Relaxed surfaces of LiTi3O6 (C2/c)

Miller indices refer to the conventional cell with roughly a = 14.4 Å, b = 5.5 Å, c = 5.4 Å, beta = 99.6°. A slab's termination, or an adsorbate's site, needn't be the most stable one. Unless it was free, the lattice is the bulk crystal's, which may come from another functional.

A (111) slab (6 Li, 36 O and 18 Ti atoms, net moment 5.6 μB), relaxed in r2SCAN:
60
Lattice="7.6996 0 0 -1.2263 7.6243 0 0 0 24.5937" pbc="T T F"
Li 1.057 5.705 7.338
O 2.527 4.481 7.529
O -0.377 6.948 7.544
O 5.527 1.934 7.585
O 0.602 2.2 8.249
O 5.379 4.681 8.33
Ti 1.747 0.645 8.445
O 2.279 7.155 8.351
Ti 6.553 3.107 8.525
Ti 3.68 5.601 8.461
O 0.204 4.697 8.941
O 4.821 7.118 8.915
Ti 4.787 0.972 8.962
O 3.071 2.007 9.036
Ti 1.792 3.529 9.007
Ti 6.475 6.099 9.068
O 5.935 2.313 10.002
O 2.961 4.946 9.997
Li 1.505 6.251 10.025
O 0.007 7.506 10.004
O 4.4 0.584 11.045
Li 2.893 1.794 10.963
O 1.495 3.121 11.031
O 6.2 5.73 11.05
Ti 5.633 1.87 11.935
Ti 2.59 4.506 11.933
O 1.316 6.021 11.91
O 4.227 3.344 12.025
Ti -0.403 7.049 12.036
O 7.276 0.904 12.053
O 6.766 3.34 12.541
O 2.116 0.9 12.568
Ti 5.519 4.82 12.557
Ti 0.709 2.374 12.659
O 3.8 5.848 12.684
Ti 2.526 7.363 12.661
O 1.943 3.66 13.548
O 6.616 6.139 13.544
O 4.847 1.123 13.563
Li 3.449 2.45 13.63
O 0.407 1.931 14.591
O 5.109 4.362 14.589
Li 3.611 5.617 14.569
O 2.156 6.922 14.597
Ti 6.341 5.769 15.525
Ti 4.55 0.715 15.587
O 3.271 2.237 15.558
Ti 1.555 3.272 15.632
O 0.295 4.75 15.679
O 4.913 7.172 15.653
Ti 7.489 1.137 16.069
Ti 4.596 3.598 16.149
Ti 1.436 6.267 16.133
O 2.837 4.713 16.242
O 5.741 2.044 16.345
O -0.263 7.188 16.264
O 0.816 2.31 17.009
O 5.494 4.92 17.049
O 2.589 7.387 17.065
Li 4.06 6.163 17.256

A (421) slab (12 Li, 72 O and 36 Ti atoms, net moment 5.2 μB), relaxed in r2SCAN with the first 40 atoms held:
120
Lattice="10.0017 0 0 -4.5939 10.8027 0 0 0 24.6515" pbc="T T F"
Ti 3.599 0.352 11.33
O 3.142 2.273 11.278
O 0.273 3.209 11.344
O 6.743 3.87 11.34
O 3.935 4.733 11.307
Li 6.308 5.741 11.343
O -1.335 6.783 11.343
Ti 0.552 7.449 11.303
O 2.33 8.301 11.313
Ti 1.888 10.187 11.263
O 8.291 0.163 11.351
O 5.421 1.099 11.417
Ti 4.965 3.02 11.365
Ti 2.082 3.988 11.432
O 1.64 5.873 11.383
Ti 3.418 6.725 11.392
O 5.305 7.392 11.352
Li -2.338 8.433 11.352
O 0.034 9.442 11.388
O -2.773 10.304 11.355
Ti -0.045 2.971 13.219
O 6.618 5.86 13.235
O 3.373 0.175 13.308
Ti 8.621 0.233 13.259
O 0.398 1.085 13.269
Li 5.731 1.217 13.309
O 8.104 2.226 13.345
O 5.296 3.088 13.311
O 1.765 3.75 13.307
Ti 7.074 3.938 13.286
Ti -1.562 6.607 13.322
O 3.748 6.795 13.3
O 0.217 7.457 13.297
O -2.591 8.319 13.263
Li -0.218 9.328 13.299
O 5.115 9.46 13.339
Ti -3.108 10.312 13.349
O 2.14 10.369 13.299
O -1.105 4.685 13.373
Ti 5.557 7.574 13.389
O 5.353 1.098 7.221
O 1.598 5.924 7.217
Li 4.912 9.413 7.247
Li 0.956 1.405 7.29
O 2.386 8.379 7.273
O 0.078 9.464 7.276
O 2.985 2.235 7.399
O 3.88 4.717 7.388
O -1.163 6.859 7.443
O 5.077 7.494 7.439
O 8.295 0.118 7.493
O 0.359 3.198 7.516
O 6.619 3.7 7.453
O -2.817 10.458 7.461
Ti 3.579 0.216 7.58
Ti 4.958 2.99 7.572
Ti 1.98 4.055 7.614
Ti 3.403 6.717 7.586
Ti 0.519 7.579 7.61
Ti 1.957 10.309 7.611
Ti 7.146 3.925 9.219
Ti -1.632 6.585 9.185
O 0.584 1.218 9.341
Ti 5.579 7.571 9.286
O 5.036 9.439 9.294
O 3.362 0.254 9.391
Ti 8.717 0.419 9.43
Li 2.58 2.066 9.419
Ti -0.192 3.074 9.38
O 5.107 3.145 9.384
O 1.935 3.917 9.418
O -1.089 4.768 9.374
Li 4.113 4.818 9.399
O 6.519 5.841 9.407
O 3.68 6.699 9.395
O 0.279 7.416 9.392
Ti -3.205 10.231 9.387
O 2.103 10.395 9.392
O 8.067 2.251 9.455
O -2.642 8.308 9.456
O 5.52 1.118 15.245
O 0.102 3.041 15.233
O 3.972 4.708 15.197
Li -0.543 4.892 15.233
Ti 3.322 6.539 15.221
O 0.086 9.453 15.196
O 8.359 0.259 15.256
Li 7.927 2.14 15.253
O 3.126 2.191 15.278
O 6.933 3.814 15.268
Ti 2.23 3.885 15.271
O 1.453 5.741 15.311
O -1.324 6.704 15.261
O 5.342 7.366 15.259
Ti 0.649 7.53 15.265
O -2.836 10.345 15.259
Ti 4.893 3.034 15.432
O 2.409 8.322 15.357
Ti 1.866 10.19 15.366
Ti 3.67 0.374 15.466
Ti 0.058 2.904 17.038
Ti 5.489 7.452 17.04
Ti -3.075 10.182 17.042
Ti 8.636 0.242 17.065
O 1.678 3.76 17.136
Ti 7.081 3.968 17.079
Ti -1.541 6.743 17.072
O 3.2 0.099 17.208
O 5.42 3.259 17.198
O 3.744 6.841 17.159
O 0.261 7.303 17.191
O 2.368 10.267 17.213
O 8.16 2.241 17.264
O -0.947 4.724 17.252
O 0.44 1.034 17.435
Li 1.082 5.553 17.362
O 6.686 5.861 17.431
O -2.635 8.297 17.375
Li 2.533 8.348 17.405
O 5.06 9.382 17.379

A (310) slab (6 Li, 36 O and 18 Ti atoms, net moment 5.7 μB), relaxed in r2SCAN with the first 20 atoms held:
60
Lattice="5.3637 0 0 -1.1168 10.9437 0 0 0 24.6115" pbc="T T F"
Li 4.023 4.754 10.951
O 3.566 2.882 11.068
O -0.371 6.407 11.079
O 1.101 10.145 11.099
Ti 2.827 9.485 11.788
Ti -0.145 2.106 11.886
O 0.884 3.89 11.927
Ti 1.341 5.836 11.872
O 4.9 0.217 11.963
O 2.311 7.547 12.049
O 1.581 1.53 12.648
O 3.053 5.144 12.562
Ti 4.023 6.855 12.74
O -0.884 8.801 12.685
Ti 0.145 10.586 12.725
Ti 2.537 3.206 12.823
O 4.263 2.546 13.513
O 0.371 6.284 13.533
O 1.798 9.81 13.544
Li 1.341 7.937 13.66
Li 4.371 0.354 7.38
O 5.139 2.1 7.524
O 1.203 5.874 7.545
O 2.599 9.533 7.566
O 3.833 6.918 8.198
O -0.23 10.559 8.249
Ti 2.722 5.31 8.343
Ti 1.31 1.573 8.436
O 2.351 3.305 8.376
Ti 4.068 8.846 8.432
O 3.104 0.886 8.82
Ti 4.077 2.636 9.007
Ti 0.141 6.312 8.994
O 0.528 8.201 9.027
O 4.516 4.563 9.051
Ti 1.434 9.883 9.094
O 0.427 2.038 9.972
O 1.875 5.556 9.971
O 3.199 9.189 9.965
Li 1.529 3.628 10.154
Li 3.835 9.063 14.458
O 2.165 3.502 14.647
O 3.489 7.135 14.641
O -0.427 10.653 14.639
Ti 3.93 2.808 15.518
O 4.835 4.49 15.585
Ti -0.141 6.379 15.617
O 0.847 8.128 15.56
Ti 1.286 10.056 15.604
O 3.377 0.861 15.791
Ti 5.17 0.175 16.176
Ti 1.296 3.846 16.179
O 3.012 9.386 16.235
Ti 2.642 7.381 16.269
O 0.23 2.132 16.363
O 1.531 5.773 16.414
O 2.765 3.158 17.046
O 4.16 6.817 17.066
O 0.225 10.591 17.088
Li 2.11 1.393 17.231

A (023) slab (14 Li, 84 O and 42 Ti atoms, net moment 3.1 μB), relaxed in r2SCAN:
140
Lattice="11.7389 0 0 -3.9737 12.0819 0 0 0 25.236" pbc="T T F"
O 0.985 8.98 7.33
O 4.755 9.009 7.381
Li 2.862 5.828 7.601
O 8.736 9.101 7.555
Ti -0.893 9.334 7.696
Ti 6.632 9.33 7.71
O 0.982 5.993 7.766
O 4.736 6.003 7.755
O 8.775 5.999 7.792
Ti 2.86 9.259 7.879
O 6.795 7.724 8.738
Li -2.983 10.782 8.703
O 6.827 10.819 8.691
Ti 8.705 7.595 8.759
O -1.064 7.781 8.815
O 2.836 10.712 8.822
Li 8.752 1.357 8.945
O 2.869 7.589 8.911
Ti 0.911 7.67 8.862
Ti 4.846 7.683 8.897
O -1.068 10.656 8.857
O 6.829 4.329 9.082
O 2.873 4.468 9.107
Ti 0.77 4.804 9.127
Ti 4.983 4.811 9.089
O 2.925 1.342 9.159
O 6.86 1.331 9.167
O 10.63 1.361 9.193
O -1.072 4.348 9.158
Ti 8.754 4.82 9.158
O 8.745 2.997 10.101
O 0.909 3.082 10.105
Ti 2.838 2.815 10.226
O 4.848 3.144 10.196
Ti 6.798 2.783 10.33
O 0.905 6.124 10.333
Li 2.885 6.104 10.32
O 4.858 6.095 10.333
O 8.712 6.172 10.299
Ti 2.751 11.92 10.278
Ti 6.777 11.931 10.25
Ti 10.752 2.787 10.407
Li -1.062 8.988 10.391
Ti -1.022 12.041 10.357
O -3.011 11.655 10.461
O 4.79 11.759 10.538
O 0.843 8.699 10.606
O 4.828 8.663 10.611
O 8.766 8.717 10.588
O 0.88 11.704 10.607
O 2.854 1.39 11.647
O 6.869 1.353 11.7
O -1.073 10.39 11.733
O 2.851 10.471 11.681
O 6.753 10.529 11.688
O 10.659 1.318 11.75
Ti 4.758 10.183 11.789
Ti 0.926 7.285 11.948
Ti 8.633 7.299 11.914
Ti -3.04 10.286 11.876
Li 8.743 0.967 12.018
O 2.895 3.92 12.028
Li 4.83 3.96 11.968
O 2.869 6.932 12.048
Ti 4.871 7.261 12.023
Ti 0.962 10.291 11.952
O -1.05 3.882 12.084
O 6.758 3.879 12.069
O -1.071 7.09 12.143
O 6.774 6.992 12.161
O 4.829 5.584 13.093
O 8.723 5.682 13.075
Ti -1.112 5.413 13.213
O 0.889 5.742 13.188
O 0.863 8.754 13.208
O 4.808 8.792 13.152
O 8.739 8.795 13.167
Li 6.755 11.706 13.218
Ti 2.796 2.382 13.284
Ti 2.832 5.389 13.288
Ti 6.864 5.374 13.322
Li -1.072 8.714 13.268
Ti 6.798 2.388 13.36
Ti 10.74 2.49 13.447
O 8.744 2.145 13.548
O 4.831 2.284 13.503
O -3.11 11.321 13.536
O 4.839 11.356 13.486
O 0.908 2.203 13.555
O 0.904 11.283 13.589
O 2.878 0.97 14.629
O -1.07 4.011 14.626
O 2.916 3.975 14.63
O 6.731 3.957 14.648
O 10.707 0.915 14.698
O 6.769 1.019 14.775
Li 4.821 3.685 14.845
Ti 4.745 9.887 14.829
Ti 4.781 0.633 14.879
O 2.853 6.55 14.903
O 6.786 6.502 14.937
O -1.099 6.579 14.903
Li 0.874 6.57 14.916
Ti -3.04 9.891 14.906
Ti 8.72 0.743 14.986
Ti 1.007 0.754 14.958
O -1.089 9.53 15.04
Ti 0.92 9.859 15.01
O 2.849 9.591 15.131
O 6.752 9.677 15.135
O 4.868 11.313 16.043
Ti -1.224 7.863 16.147
Ti 2.988 7.87 16.109
Ti 6.743 7.854 16.078
O 0.885 8.205 16.129
O 4.831 8.326 16.078
O -3.102 11.343 16.069
O 0.833 11.332 16.077
O 8.668 8.344 16.155
Ti -1.087 4.991 16.339
O 0.889 5.085 16.325
Li 6.745 11.316 16.291
O 0.923 1.962 16.414
O 4.827 2.018 16.379
O 4.822 4.893 16.421
Ti 2.848 5.004 16.374
Li 6.741 1.892 16.533
O 8.67 1.855 16.545
O 8.703 4.949 16.498
Ti 6.792 5.079 16.477
Ti 0.899 3.415 17.357
O 6.722 6.675 17.444
Ti 4.652 3.34 17.54
Ti 8.866 3.344 17.526
O -0.977 6.671 17.481
O 2.777 6.681 17.47
Li 0.896 6.846 17.635
O 6.762 3.573 17.681
O -0.997 3.665 17.855
O 2.773 3.694 17.906
